Relaxed structures from a DFT study of the etch step (*Si)(*SiH)SiH2 + H(g) → (*Si)SiH3 + *SiH• (H• breaking the Si-Si chain bond; once the site has reacted with 1 H2) on Si(110), with one H on each top Si atom

They can include metastable forms, forms that only their symmetry keeps from distorting, and reference structures, such as a clean host or a free molecule. Many lattices were held, and may come from another functional. Learned potentials proposed many of the starting structures, and made any amorphous part.

A slab (27 H and 60 Si atoms, net moment 1 μB), relaxed in r2SCAN+rVV10 with the first 24 atoms held:
87
Lattice="11.531 0 0 0 10.8715 0 0 0 25" pbc="T T F"
H 0 0.874 6
H 3.844 0.874 6
H 7.687 0.874 6
H 1.922 3.203 6
H 5.766 3.203 6
H 9.609 3.203 6
H 0 6.309 6
H 3.844 6.309 6
H 7.687 6.309 6
H 1.922 8.639 6
H 5.766 8.639 6
H 9.609 8.639 6
Si 0 0 7.214
Si 3.844 0 7.214
Si 7.687 0 7.214
Si 1.922 4.077 7.214
Si 5.766 4.077 7.214
Si 9.609 4.077 7.214
Si 0 5.436 7.214
Si 3.844 5.436 7.214
Si 7.687 5.436 7.214
Si 1.922 9.513 7.214
Si 5.766 9.513 7.214
Si 9.609 9.513 7.214
Si 0.008 1.361 9.124
Si 3.844 1.359 9.131
Si 7.684 1.359 9.129
Si 1.926 2.721 9.124
Si 5.765 2.719 9.124
Si 9.611 2.712 9.124
Si 0 6.793 9.125
Si 3.843 6.788 9.145
Si 7.684 6.8 9.118
Si 1.923 8.148 9.128
Si 9.61 8.15 9.121
Si 5.759 8.153 9.128
Si 1.922 4.08 11.041
Si 5.768 4.085 11.043
Si 9.607 4.079 11.034
Si -0.001 5.436 11.043
Si 7.691 5.441 11.029
Si 5.753 9.509 11.049
Si 9.618 9.523 11.024
Si 0.009 10.867 11.035
Si 3.832 10.867 11.047
Si 7.682 10.86 11.04
Si 3.846 5.432 11.08
Si 1.924 9.491 11.057
Si 11.517 1.363 12.942
Si 1.906 2.718 12.948
Si 5.752 2.653 12.879
Si 9.591 2.71 12.94
Si 7.715 6.837 12.912
Si 9.633 8.18 12.94
Si 7.68 1.347 12.961
Si 3.822 1.355 12.974
Si 0.001 6.793 12.963
Si 3.879 6.755 13.036
Si 1.944 8.129 12.987
Si 5.771 8.155 12.972
Si 9.558 4.065 14.847
H 6.473 4.716 14.783
Si 7.735 5.504 14.815
Si 11.522 0.011 14.853
Si 1.829 4.064 14.855
Si 11.46 5.405 14.855
Si 1.904 9.535 14.873
Si 5.763 9.524 14.879
Si 9.612 9.53 14.859
Si 3.835 10.86 14.882
Si 7.686 10.862 14.876
Si 3.559 5.619 15.101
H 2.921 6.688 15.931
H 7.747 6.37 16.026
H 3.836 0.859 16.096
H 7.695 0.872 16.083
H 11.521 0.883 16.066
H 1.808 3.169 16.053
H 9.541 3.216 16.075
H 11.48 6.261 16.08
H 5.761 8.645 16.089
H 9.627 8.648 16.065
H 1.863 8.715 16.118
H 5.333 3.19 16.239
Si 4.847 4.51 16.711
H 5.959 5.279 17.317
H 3.824 4.274 17.77

A slab (27 H and 60 Si atoms, net moment 1 μB), relaxed in r2SCAN+rVV10 with the first 24 atoms held:
87
Lattice="11.531 0 0 0 10.8715 0 0 0 25" pbc="T T F"
H 0 0.874 6
H 3.844 0.874 6
H 7.687 0.874 6
H 1.922 3.203 6
H 5.766 3.203 6
H 9.609 3.203 6
H 0 6.309 6
H 3.844 6.309 6
H 7.687 6.309 6
H 1.922 8.639 6
H 5.766 8.639 6
H 9.609 8.639 6
Si 0 0 7.214
Si 3.844 0 7.214
Si 7.687 0 7.214
Si 1.922 4.077 7.214
Si 5.766 4.077 7.214
Si 9.609 4.077 7.214
Si 0 5.436 7.214
Si 3.844 5.436 7.214
Si 7.687 5.436 7.214
Si 1.922 9.513 7.214
Si 5.766 9.513 7.214
Si 9.609 9.513 7.214
Si 0.011 1.34 9.134
Si 3.855 1.351 9.123
Si 7.694 1.353 9.142
Si 1.927 2.704 9.113
Si 5.778 2.706 9.116
Si 9.62 2.71 9.133
Si 3.84 6.825 9.09
Si 7.687 6.787 9.136
Si 11.514 6.809 9.129
Si 1.913 8.156 9.123
Si 5.781 8.161 9.13
Si 9.583 8.175 9.145
Si 1.926 4.071 11.013
Si 5.747 4.086 11.008
Si 9.618 4.075 11.048
Si 0.01 5.435 11.035
Si 3.847 5.447 10.962
Si 0.013 10.82 11.039
Si 3.869 10.841 11.025
Si 7.65 0.097 11.14
Si 7.692 5.423 11.06
Si 1.963 9.466 11.07
Si 5.798 9.503 11.066
Si 9.579 9.544 11.077
Si 3.808 1.341 12.913
Si 11.468 1.312 12.93
Si 1.858 2.633 12.873
Si 9.597 2.743 12.986
Si 3.976 6.656 12.961
Si 0.077 6.789 12.957
Si 7.763 6.773 12.992
Si 2.035 8.07 12.99
Si 5.826 8.113 12.978
Si 9.666 8.154 12.975
Si 7.551 1.555 13.087
Si 5.519 2.952 13.051
Si 4.31 4.741 14.37
Si 2.128 3.953 14.76
Si 0.281 5.405 14.841
Si 0.024 10.844 14.85
Si 3.852 10.864 14.838
Si 7.664 0.033 14.883
Si 9.874 4.101 14.881
Si 1.951 9.495 14.861
Si 5.772 9.518 14.861
Si 9.601 9.559 14.86
Si 8.056 5.558 14.989
H 6.908 4.692 15.339
H 4.905 5.11 15.68
H 3.876 0.872 16.048
H 2.077 3.096 15.984
H 0.06 0.856 16.054
H 9.825 3.218 16.088
H 0.294 6.258 16.068
H 8.23 6.539 16.097
H 1.954 8.663 16.102
H 5.762 8.668 16.092
H 9.567 8.716 16.093
H 7.661 0.825 16.159
H 9.543 1.751 18.347
Si 8.267 2.508 18.367
H 8.508 3.95 18.625
H 7.32 1.932 19.356

A slab (27 H and 60 Si atoms, net moment 1 μB), relaxed in r2SCAN+rVV10 with the first 24 atoms held:
87
Lattice="11.531 0 0 0 10.8715 0 0 0 25" pbc="T T F"
H 0 0.874 6
H 3.844 0.874 6
H 7.687 0.874 6
H 1.922 3.203 6
H 5.766 3.203 6
H 9.609 3.203 6
H 0 6.309 6
H 3.844 6.309 6
H 7.687 6.309 6
H 1.922 8.639 6
H 5.766 8.639 6
H 9.609 8.639 6
Si 0 0 7.214
Si 3.844 0 7.214
Si 7.687 0 7.214
Si 1.922 4.077 7.214
Si 5.766 4.077 7.214
Si 9.609 4.077 7.214
Si 0 5.436 7.214
Si 3.844 5.436 7.214
Si 7.687 5.436 7.214
Si 1.922 9.513 7.214
Si 5.766 9.513 7.214
Si 9.609 9.513 7.214
Si 3.848 1.364 9.125
Si 7.685 1.362 9.124
Si 11.529 1.38 9.111
Si 1.928 2.721 9.123
Si 9.602 2.722 9.125
Si 0 6.784 9.122
Si 3.847 6.793 9.13
Si 7.684 6.787 9.14
Si 1.916 8.144 9.116
Si 5.767 8.148 9.122
Si 9.614 8.142 9.119
Si 5.768 2.729 9.152
Si 11.529 0.037 11.024
Si 1.933 4.078 11.039
Si 9.602 4.071 11.048
Si 11.529 5.417 11.034
Si 1.895 9.528 11.007
Si 5.768 9.514 11.029
Si 9.637 9.52 11.016
Si 3.832 10.85 11.019
Si 7.705 10.848 11.018
Si 5.767 4.077 11.104
Si 3.848 5.438 11.054
Si 7.69 5.435 11.076
Si 7.71 1.295 12.949
Si 0.007 1.403 12.945
Si -0.001 6.777 12.939
Si 3.829 6.852 12.926
Si 1.891 8.163 12.905
Si 9.639 8.176 12.932
Si 3.829 1.292 12.953
Si 5.774 2.602 12.962
Si 1.957 2.718 12.951
Si 9.583 2.723 12.973
Si 7.703 6.839 12.963
Si 5.771 8.172 12.953
Si 0.025 0.031 14.831
Si 0.015 5.399 14.841
Si 1.885 9.485 14.828
Si 9.664 9.541 14.844
Si 1.94 4.091 14.855
Si 9.604 4.094 14.884
Si 3.637 5.676 14.908
Si 5.772 9.501 14.881
Si 3.815 10.789 14.867
Si 7.711 10.818 14.873
Si 8.069 5.857 15.058
Si 5.799 3.287 15.182
H 5.044 4.801 15.17
H 8.825 6.88 15.828
H 4.733 2.599 15.95
H 7.087 3.03 15.876
H 6.84 5.622 15.852
H 1.826 8.613 16.039
H 3.732 0.74 16.107
H 7.742 0.804 16.092
H 0.041 0.883 16.06
H 1.966 3.248 16.09
H 9.625 3.247 16.114
H 0.024 6.268 16.057
H 3.493 6.567 16.094
H 5.781 8.596 16.071
H 9.758 8.729 16.09

A slab (27 H and 60 Si atoms, net moment 1 μB), relaxed in r2SCAN+rVV10 with the first 24 atoms held:
87
Lattice="11.531 0 0 0 10.8715 0 0 0 25" pbc="T T F"
H 0 0.874 6
H 3.844 0.874 6
H 7.687 0.874 6
H 1.922 3.203 6
H 5.766 3.203 6
H 9.609 3.203 6
H 0 6.31 6
H 3.844 6.31 6
H 7.687 6.31 6
H 1.922 8.639 6
H 5.766 8.639 6
H 9.609 8.639 6
Si 0 0 7.214
Si 3.844 0 7.214
Si 7.687 0 7.214
Si 1.922 4.077 7.214
Si 5.766 4.077 7.214
Si 9.609 4.077 7.214
Si 0 5.436 7.214
Si 3.844 5.436 7.214
Si 7.687 5.436 7.214
Si 1.922 9.513 7.214
Si 5.766 9.513 7.214
Si 9.609 9.513 7.214
Si -0.001 1.38 9.11
Si 3.851 1.366 9.126
Si 7.682 1.363 9.127
Si 1.93 2.718 9.119
Si 9.601 2.718 9.124
Si -0.001 6.787 9.121
Si 3.848 6.79 9.126
Si 7.68 6.787 9.132
Si 1.92 8.147 9.118
Si 9.609 8.143 9.116
Si 5.765 8.152 9.126
Si 5.768 2.734 9.172
Si 3.837 -0.001 11.033
Si 11.528 0.035 11.023
Si 1.932 4.065 11.04
Si 9.599 4.062 11.05
Si -0.001 5.402 11.018
Si 3.847 5.431 11.045
Si 1.905 9.537 11.007
Si 5.764 9.525 11.031
Si 9.632 9.531 11.004
Si 7.698 10.862 11.032
Si 5.769 4.075 11.145
Si 7.689 5.433 11.061
Si 0.012 6.769 12.908
Si 3.844 6.843 12.909
Si 7.717 6.864 12.915
Si 1.899 8.149 12.887
Si 5.772 8.183 12.95
Si 9.659 8.165 12.895
Si 3.824 1.31 12.981
Si 7.691 1.3 12.978
Si 11.518 1.379 12.958
Si 1.926 2.707 12.958
Si 9.575 2.721 12.986
Si 5.76 2.652 13.067
Si 1.928 4.095 14.847
Si 0.012 5.434 14.833
Si 3.753 5.519 14.789
Si 1.876 9.445 14.816
Si 9.664 9.473 14.827
Si 0.01 10.856 14.838
Si 9.595 4.137 14.87
Si 5.756 9.499 14.896
Si 3.779 10.777 14.877
Si 7.731 10.77 14.881
Si 7.906 5.767 14.956
Si 5.911 2.909 15.41
H 6.546 5.317 15.359
H 5.586 1.516 15.798
H 7.29 3.114 15.897
H 0.023 6.318 16.038
H 8.315 6.768 15.98
H 1.836 8.558 16.017
H 9.737 8.609 16.041
H 3.61 0.716 16.116
H 7.857 0.719 16.118
H 0.022 0.829 16.071
H 1.963 3.257 16.084
H 9.622 3.311 16.114
H 3.933 6.272 16.066
H 5.753 8.577 16.073
H 4.975 3.768 16.179
